Relaxed structures: P-6m2 WC(10-11) on P63/mmc PtSb(10-10)

4 cells of WC(10-11) on 2 of PtSb(10-10), with [11-2-3] along [1-210]; the film is strained by +2.8% and +1.5% in the plane and −1.0% along its normal. The learned potential PET-MAD placed the film on the substrate, for up to three pairs of terminations. DFT then relaxed up to 6 Å on each side of the interface, with the rest of the substrate held and the rest of the film rigid, and the same atoms of each slab alone.

The strained slab of P-6m2 WC(10-11) alone (28 C and 28 W atoms), relaxed in r2SCAN+rVV10:
56
Lattice="4.16 0 0 0 11.0406 0 0 0 25.6" pbc="T T F"
W 3.154 2.718 7.122
W 2.113 5.478 7.122
W 1.073 8.239 7.122
W 0.033 10.999 7.122
C 1.021 1.91 7.334
C 4.141 4.67 7.333
C 3.101 7.43 7.334
C 2.061 10.191 7.333
W 2.034 0.719 8.883
W 0.994 3.479 8.883
W 4.114 6.239 8.883
W 3.074 8.999 8.883
C 3.072 2.689 9.181
C 2.032 5.449 9.181
C 0.992 8.209 9.181
C 4.112 10.969 9.181
W 4.072 1.491 10.752
W 3.032 4.251 10.752
W 1.992 7.011 10.752
W 0.952 9.772 10.752
C 1.978 0.698 11.059
C 0.938 3.458 11.059
C 4.058 6.218 11.059
C 3.018 8.978 11.059
W 1.944 2.261 12.61
W 0.904 5.022 12.61
W 4.024 7.782 12.61
W 2.984 10.542 12.61
C 4.015 1.47 12.924
C 2.975 4.231 12.924
C 1.935 6.991 12.924
C 0.895 9.751 12.924
W 0.86 0.273 14.483
W 3.979 3.033 14.483
W 2.939 5.794 14.483
W 1.899 8.554 14.483
C 1.881 2.237 14.782
C 0.841 4.997 14.782
C 3.961 7.757 14.782
C 2.921 10.518 14.782
W 2.894 1.046 16.372
W 1.854 3.806 16.372
W 0.814 6.566 16.372
W 3.934 9.326 16.372
C 0.811 0.254 16.657
C 3.931 3.014 16.657
C 2.891 5.774 16.657
C 1.851 8.534 16.657
W 0.827 1.843 18.186
W 3.947 4.603 18.186
W 2.907 7.363 18.186
W 1.867 10.123 18.186
C 2.787 1.009 18.471
C 1.747 3.769 18.471
C 0.707 6.529 18.471
C 3.827 9.289 18.471
